Relaxed structures: C2/m Gd3BiO3(100) on F-43m GaAs(100)

2 cells of Gd3BiO3(100) on 6 of GaAs(100), with [010] along [01-1]; the film is strained by +1.6% and +1.5% in the plane and −1.2% along its normal. The learned potential PET-MAD placed the film on the substrate, for up to three pairs of terminations. DFT then relaxed up to 6 Å on each side of the interface, with the rest of the substrate held and the rest of the film rigid, and the same atoms of each slab alone.

The interface (48 As, 16 Bi, 48 Ga, 48 Gd and 48 O atoms), relaxed in r2SCAN+rVV10:
208
Lattice="0 7.9899 0 -11.9848 -3.9949 0 0 0 57.6" pbc="T T F"
Ga -7.989 -0.001 7.109
Ga -3.994 3.994 7.109
Ga 0.001 7.989 7.109
As -7.993 -2.287 7.204
As -3.998 1.708 7.204
As -7.996 2.286 7.204
As -0.006 2.286 7.204
As -0.003 5.703 7.204
As -4.001 6.281 7.204
Ga -9.991 -2 8.712
Ga -5.997 -1.999 8.711
Ga -9.992 1.996 8.711
Ga -5.996 1.995 8.712
Ga -2.002 1.996 8.711
Ga -2.001 5.99 8.712
As -9.986 -0.004 10.158
As -5.995 -0.003 10.159
As -1.996 -0.004 10.158
As -9.99 3.992 10.159
As -5.991 3.991 10.158
As -2 3.992 10.159
Ga -7.99 0 11.567
Ga -3.995 0 11.567
Ga 0 0 11.567
Ga -7.99 3.995 11.567
Ga -3.995 3.995 11.567
Ga 0 3.995 11.567
As -7.99 -1.998 12.979
As -7.99 1.998 12.979
As -3.995 1.998 12.979
As 0 1.998 12.979
As -3.995 5.992 12.979
As 0 5.992 12.979
Ga -9.987 -1.998 14.392
Ga -5.992 -1.997 14.392
Ga -9.987 1.997 14.392
Ga -5.992 1.998 14.392
Ga -1.997 1.998 14.392
Ga -1.997 5.992 14.392
As -9.987 0 15.804
As -5.992 0 15.804
As -1.997 0 15.804
As -9.987 3.995 15.804
As -5.992 3.995 15.804
As -1.997 3.995 15.804
Ga -7.99 0 17.216
Ga -3.995 0 17.216
Ga 0 0 17.216
Ga -7.99 3.995 17.216
Ga -3.995 3.995 17.216
Ga 0 3.995 17.216
As -7.99 -1.998 18.629
As -7.99 1.998 18.629
As -3.995 1.998 18.629
As 0 1.998 18.629
As -3.995 5.992 18.629
As 0 5.992 18.629
Ga -9.987 -1.998 20.041
Ga -5.992 -1.997 20.041
Ga -9.987 1.997 20.041
Ga -5.992 1.998 20.041
Ga -1.997 1.998 20.041
Ga -1.997 5.992 20.041
As -9.987 0 21.454
As -5.992 0 21.454
As -1.997 0 21.454
As -9.987 3.995 21.454
As -5.992 3.995 21.454
As -1.997 3.995 21.454
Ga -11.981 -3.994 22.845
Ga -0.004 3.995 22.823
Ga -7.994 -0.002 22.876
Ga -4.001 0 22.889
Ga -7.992 3.993 22.872
Ga -3.992 3.996 22.89
As -11.984 -1.978 24.237
As -11.982 1.979 24.235
As -8.002 -2.003 24.283
As -7.999 1.998 24.283
As -4.033 1.997 24.317
As -4.034 5.994 24.318
Ga -9.973 -2.022 25.728
Ga -9.97 2.012 25.726
Ga -1.999 1.986 25.682
Ga -1.996 6.015 25.68
Ga -6.044 2.027 25.767
Ga -6.047 5.962 25.765
Ga -11.793 0.003 26.58
As -10.316 3.987 27.107
As -6.196 -0.002 27.189
As -1.597 0.008 27.151
As -5.968 3.995 27.222
As -2.029 4.004 27.238
As -9.625 -0.009 27.347
Ga -3.876 -0.012 27.664
Ga -8.226 3.979 28.235
O -3.678 -0.044 29.551
O -3.526 3.949 29.81
Gd -11.406 -0.029 30.044
Gd -11.391 3.966 30.027
Bi -8.7 -1.977 30.059
Bi -8.694 1.933 30.055
Gd -5.906 -0.038 30.226
Gd -5.722 3.956 30.211
Gd -2.859 1.981 30.442
Gd -2.861 5.923 30.433
O -0.454 1.963 30.505
O -0.454 5.967 30.503
O -5.082 1.929 30.931
O -5.081 5.982 30.929
O -11.022 -0.03 32.358
O -6.495 -0.033 32.377
O -11.039 3.964 32.421
O -6.473 3.963 32.361
Gd -8.688 -0.03 32.687
Gd -8.684 3.966 32.67
Gd -0.142 1.96 32.882
Gd -0.144 5.971 32.881
Bi -2.71 -0.046 33.05
Gd -5.681 1.969 33.109
Bi -2.705 3.949 33.081
Gd -5.678 5.957 33.108
O -8.276 -2.019 33.7
O -8.274 1.96 33.7
O -0.113 1.963 35.183
O -0.113 5.958 35.183
Bi -5.562 -0.021 35.784
Gd -2.563 1.916 35.809
Bi -5.562 3.974 35.784
Gd -2.563 5.911 35.809
Gd -8.183 -2.024 35.912
Gd -8.183 1.971 35.912
Gd -11.628 -0.007 36.219
Gd -11.628 3.988 36.219
O -9.27 -0.027 36.257
O -9.27 3.968 36.257
O -1.821 -0.057 36.624
O -1.821 3.938 36.624
O -3.265 1.975 37.971
O -3.265 5.97 37.971
O -7.804 -2.05 38.328
O -7.804 1.945 38.328
Gd -5.443 1.923 38.368
Gd -5.443 5.918 38.368
Gd -8.892 -0.048 38.679
Gd -8.892 3.947 38.679
Bi -11.509 -2.064 38.801
Gd -2.524 0.001 38.783
Bi -11.509 1.931 38.801
Gd -2.524 3.996 38.783
O -4.977 -0.047 39.408
O -4.977 3.948 39.408
O -8.889 -0.035 40.908
O -8.889 3.96 40.908
Gd -11.339 -0.082 41.534
Bi -2.354 1.976 41.509
Gd -11.339 3.913 41.534
Bi -2.354 5.971 41.509
Gd -4.974 -0.027 41.637
Gd -4.974 3.968 41.637
Gd -8.419 -2.004 41.943
Gd -8.419 1.991 41.943
O -6.061 1.971 41.981
O -6.061 5.966 41.981
O -10.597 -2.055 42.349
O -10.597 1.94 42.349
O -0.056 3.972 43.696
O -0.056 7.967 43.696
O -4.595 -0.052 44.052
Gd -2.234 -0.074 44.093
O -4.595 3.942 44.052
Gd -2.234 3.921 44.093
Gd -5.684 1.949 44.404
Gd -5.684 5.944 44.404
Gd -11.3 -1.996 44.508
Bi -8.3 -0.067 44.525
Gd -11.3 1.999 44.508
Bi -8.3 3.928 44.525
O -1.768 1.95 45.133
O -1.768 5.945 45.133
O -5.676 1.943 46.636
O -5.676 5.938 46.636
Gd -8.147 -2.049 47.187
Bi -11.131 -0.039 47.193
Gd -8.147 1.946 47.187
Bi -11.131 3.956 47.193
Gd -1.684 1.945 47.338
Gd -1.684 5.94 47.338
Gd -5.232 -0.049 47.678
Gd -5.232 3.946 47.678
O -2.839 -0.05 47.81
O -2.839 3.945 47.81
O -7.411 -0.053 47.986
O -7.411 3.942 47.986
O -8.798 -2.049 49.361
O -8.798 1.946 49.361
O -1.41 1.945 49.715
O -1.41 5.94 49.715
Gd -10.99 -2.045 49.83
Gd -10.99 1.95 49.83
Gd -2.54 -0.048 49.997
Gd -2.54 3.947 49.997
Gd -8.169 -0.051 50.056
Gd -8.169 3.944 50.056
Bi -5.141 1.915 50.446
Bi -5.141 5.91 50.446
O -10.356 -0.048 50.627
O -10.356 3.947 50.627

The strained slab of C2/m Gd3BiO3(100) alone (16 Bi, 48 Gd and 48 O atoms), relaxed in r2SCAN+rVV10:
112
Lattice="0 7.9899 0 -11.9848 -3.9949 0 0 0 34.56" pbc="T T F"
O -3.593 -0.038 6.679
O -3.593 3.957 6.679
Bi -8.73 -2.035 7.059
Bi -8.73 1.961 7.059
Gd -5.814 -0.037 7.307
Gd -5.815 3.958 7.307
Gd -11.256 -0.037 7.387
Gd -11.256 3.958 7.387
Gd -2.906 1.96 7.484
Gd -2.906 5.955 7.484
O -0.467 1.96 7.642
O -0.467 5.955 7.642
O -5.098 1.961 8.018
O -5.098 5.956 8.018
O -6.456 -0.035 9.422
O -6.456 3.96 9.422
O -11.047 -0.037 9.609
O -11.047 3.958 9.609
Gd -8.655 -0.035 9.761
Gd -8.655 3.96 9.761
Gd -0.225 1.961 10.039
Gd -0.225 5.956 10.038
Bi -2.759 -0.047 10.173
Gd -5.687 1.963 10.218
Bi -2.759 3.948 10.173
Gd -5.688 5.958 10.218
O -8.19 -2.032 10.807
O -8.19 1.963 10.807
O -0.135 1.957 12.302
O -0.135 5.952 12.302
Bi -5.585 -0.027 12.903
Gd -2.586 1.91 12.928
Bi -5.585 3.968 12.903
Gd -2.586 5.905 12.928
Gd -8.205 -2.03 13.031
Gd -8.205 1.965 13.031
Gd -11.65 -0.012 13.338
Gd -11.65 3.983 13.338
O -9.292 -0.032 13.376
O -9.292 3.963 13.376
O -1.843 -0.063 13.743
O -1.843 3.932 13.743
O -3.287 1.97 15.09
O -3.287 5.965 15.09
O -7.826 -2.055 15.446
O -7.826 1.94 15.446
Gd -5.465 1.918 15.487
Gd -5.465 5.913 15.487
Gd -8.915 -0.054 15.798
Gd -8.915 3.941 15.798
Bi -11.531 -2.07 15.92
Gd -2.547 -0.004 15.902
Bi -11.531 1.925 15.92
Gd -2.547 3.991 15.902
O -4.999 -0.053 16.527
O -4.999 3.942 16.527
O -8.911 -0.04 18.027
O -8.911 3.955 18.027
Bi -2.376 1.971 18.628
Bi -2.376 5.966 18.628
Gd -11.362 -0.087 18.653
Gd -11.362 3.908 18.653
Gd -4.997 -0.032 18.756
Gd -4.997 3.963 18.756
Gd -8.441 -2.01 19.062
Gd -8.441 1.985 19.062
O -6.083 1.965 19.1
O -6.083 5.96 19.1
O -10.619 -2.06 19.468
O -10.619 1.935 19.468
O -0.078 3.967 20.815
O -0.078 7.962 20.815
O -4.618 -0.058 21.171
Gd -2.256 -0.08 21.212
O -4.618 3.937 21.171
Gd -2.256 3.915 21.212
Gd -5.706 1.944 21.523
Gd -5.706 5.939 21.523
Gd -11.323 -2.002 21.627
Bi -8.322 -0.072 21.644
Gd -11.323 1.993 21.627
Bi -8.322 3.923 21.644
O -1.79 1.945 22.252
O -1.79 5.94 22.252
O -5.698 1.938 23.755
O -5.698 5.933 23.755
Gd -8.169 -2.054 24.306
Bi -11.154 -0.045 24.312
Gd -8.169 1.941 24.306
Bi -11.154 3.95 24.312
Gd -1.707 1.94 24.457
Gd -1.707 5.935 24.457
Gd -5.254 -0.054 24.797
Gd -5.254 3.941 24.797
O -2.861 -0.055 24.929
O -2.861 3.94 24.929
O -7.434 -0.059 25.105
O -7.434 3.936 25.105
O -8.82 -2.054 26.48
O -8.82 1.941 26.48
O -1.432 1.939 26.834
O -1.432 5.934 26.834
Gd -11.012 -2.051 26.949
Gd -11.012 1.944 26.949
Gd -2.562 -0.053 27.116
Gd -2.562 3.942 27.116
Gd -8.191 -0.056 27.175
Gd -8.191 3.939 27.175
Bi -5.163 1.909 27.565
Bi -5.163 5.904 27.565
O -10.378 -0.054 27.746
O -10.378 3.941 27.746

The interface (48 As, 16 Bi, 48 Ga, 48 Gd and 48 O atoms), relaxed in r2SCAN+rVV10:
208
Lattice="0 7.9899 0 -11.9848 -3.9949 0 0 0 60.48" pbc="T T F"
As -7.987 -2.018 7.516
As -11.982 1.977 7.516
As -3.993 1.977 7.516
Ga -9.488 -2.001 9.302
Ga -6.496 -2.001 9.308
Ga -10.491 1.994 9.308
Ga -5.493 1.994 9.302
Ga -2.501 1.994 9.308
Ga -1.498 5.989 9.302
As -9.986 -0.004 10.629
As -5.993 -0.001 10.628
As -1.997 -0.004 10.629
As -9.988 3.994 10.628
As -5.992 3.991 10.629
As -1.998 3.994 10.628
Ga -7.99 0.022 12.061
Ga -3.996 -0.021 12.06
Ga 0 0.022 12.061
Ga -7.991 3.974 12.06
Ga -3.995 4.017 12.061
Ga -0.001 3.974 12.06
As -7.99 -1.998 13.476
As -7.99 1.998 13.476
As -3.995 1.998 13.476
As 0 1.998 13.476
As -3.995 5.992 13.476
As 0 5.992 13.476
Ga -9.987 -1.998 14.888
Ga -5.992 -1.997 14.888
Ga -9.987 1.997 14.888
Ga -5.992 1.998 14.888
Ga -1.997 1.998 14.888
Ga -1.997 5.992 14.888
As -9.987 0 16.301
As -5.992 0 16.301
As -1.997 0 16.301
As -9.987 3.995 16.301
As -5.992 3.995 16.301
As -1.997 3.995 16.301
Ga -7.99 0 17.713
Ga -3.995 0 17.713
Ga 0 0 17.713
Ga -7.99 3.995 17.713
Ga -3.995 3.995 17.713
Ga 0 3.995 17.713
As -7.99 -1.998 19.126
As -7.99 1.998 19.126
As -3.995 1.998 19.126
As 0 1.998 19.126
As -3.995 5.992 19.126
As 0 5.992 19.126
Ga -9.987 -1.998 20.538
Ga -5.992 -1.997 20.538
Ga -9.987 1.997 20.538
Ga -5.992 1.998 20.538
Ga -1.997 1.998 20.538
Ga -1.997 5.992 20.538
As -9.987 0 21.951
As -5.992 0 21.951
As -1.997 0 21.951
As -9.987 3.995 21.951
As -5.992 3.995 21.951
As -1.997 3.995 21.951
Ga -7.99 0 23.363
Ga -3.995 0 23.363
Ga 0 0 23.363
Ga -7.99 3.995 23.363
Ga -3.995 3.995 23.363
Ga 0 3.995 23.363
As -8.023 -2.007 24.77
As -7.994 2.005 24.759
As -3.939 2.004 24.798
As -0.062 2 24.766
As -3.926 5.99 24.8
As -0.047 5.99 24.77
Ga -10.059 -2.013 26.145
Ga -10.021 1.989 26.127
Ga -5.973 2.083 26.134
Ga -5.981 5.946 26.105
Ga -1.974 2.062 26.318
Ga -1.956 5.95 26.342
As -5.991 0.005 27.434
As -10.14 -0.014 27.551
As -10.132 3.978 27.56
As -5.862 4.04 27.622
As -1.885 0.035 27.749
As -2.033 3.991 27.849
Ga -8.046 0.335 28.629
Ga -8.006 3.614 28.581
Ga -4.027 -0.367 28.773
Ga -11.972 0.01 29.297
Ga -4.061 3.747 29.432
Ga -11.914 3.9 29.37
As -7.992 1.987 30.258
As -11.037 -2.013 30.439
As -4.4 6.128 30.475
Bi -0.211 5.93 31.398
O -7.21 -0.106 32.145
O -7.159 4.016 32.154
Gd -9.356 -0.023 32.484
Bi -0.718 1.953 32.535
Gd -9.328 3.916 32.481
Gd -3.26 3.967 32.462
Gd -3.22 -0.141 32.563
Gd -6.52 1.939 32.724
Gd -6.485 -2.028 32.837
O -4.17 1.904 33.002
O -8.791 -2.051 33.297
O -4.105 5.876 33.279
O -8.713 1.948 33.38
O -10.177 -0.03 34.662
O -10.174 3.912 34.657
O -2.649 -0.085 34.849
O -2.652 3.889 34.855
Gd -0.332 -0.023 35.155
Gd -0.344 3.888 35.156
Gd -3.87 1.933 35.35
Gd -9.297 -2.052 35.432
Gd -3.772 5.894 35.428
Gd -9.283 1.941 35.49
Bi -6.389 -0.091 35.556
Bi -6.396 3.908 35.556
O -11.963 -2.062 36.15
O -0.04 5.929 36.097
O -3.811 1.921 37.654
O -3.811 5.916 37.654
Bi -9.26 -0.062 38.255
Gd -6.261 1.875 38.28
Bi -9.26 3.933 38.255
Gd -6.261 5.87 38.28
Gd -11.881 -2.066 38.383
Gd -11.881 1.929 38.383
O -0.983 -0.068 38.728
Gd -3.341 -0.048 38.69
Gd -3.341 3.947 38.69
O -0.983 3.927 38.728
O -5.519 -0.098 39.096
O -5.519 3.897 39.096
O -6.963 -2.061 40.442
O -6.963 1.934 40.442
O -11.502 -2.091 40.799
Gd -9.141 -2.113 40.839
O -11.502 1.904 40.799
Gd -9.141 1.882 40.839
Gd -0.606 -0.089 41.15
Gd -0.606 3.906 41.15
Gd -6.222 -0.04 41.254
Bi -3.222 1.889 41.272
Gd -6.222 3.955 41.254
Bi -3.222 5.884 41.272
O -8.675 -0.089 41.879
O -8.675 3.906 41.879
O -0.602 -0.076 43.379
O -0.602 3.919 43.379
Gd -3.052 -0.123 44.005
Bi -6.051 1.935 43.98
Gd -3.052 3.872 44.005
Bi -6.051 5.93 43.98
Gd -8.672 -0.068 44.108
Gd -8.672 3.927 44.108
Gd -0.132 1.95 44.414
Gd -0.132 5.945 44.414
O -9.759 -2.066 44.452
O -9.759 1.929 44.452
O -2.31 1.899 44.82
O -2.31 5.894 44.82
O -3.754 -0.064 46.167
O -3.754 3.931 46.167
O -8.293 -0.094 46.523
O -8.293 3.901 46.523
Gd -5.932 -0.116 46.564
Gd -5.932 3.879 46.564
Gd -9.382 -2.087 46.875
Gd -9.382 1.908 46.875
Gd -3.013 1.957 46.979
Bi -0.013 3.887 46.996
Gd -3.013 5.952 46.979
Bi -0.013 7.882 46.996
O -5.466 1.909 47.604
O -5.466 5.904 47.604
O -9.374 -2.093 49.107
O -9.374 1.902 49.107
Gd -11.845 -2.09 49.658
Bi -2.845 -0.08 49.664
Gd -11.845 1.905 49.658
Bi -2.845 3.915 49.664
Gd -5.382 1.904 49.809
Gd -5.382 5.899 49.809
Gd -8.93 -0.09 50.149
Gd -8.93 3.905 50.149
O -6.537 -0.091 50.281
O -6.537 3.904 50.281
O -11.109 -0.095 50.457
O -11.109 3.9 50.457
O -0.511 1.905 51.832
O -0.511 5.9 51.832
O -5.108 1.904 52.187
O -5.108 5.898 52.187
Gd -2.703 1.908 52.301
Gd -2.703 5.903 52.301
Gd -11.867 -0.092 52.527
Gd -6.238 -0.089 52.468
Gd -11.867 3.903 52.527
Gd -6.238 3.906 52.468
Bi -8.839 -2.122 52.917
Bi -8.839 1.873 52.917
O -2.069 -0.09 53.098
O -2.069 3.905 53.098
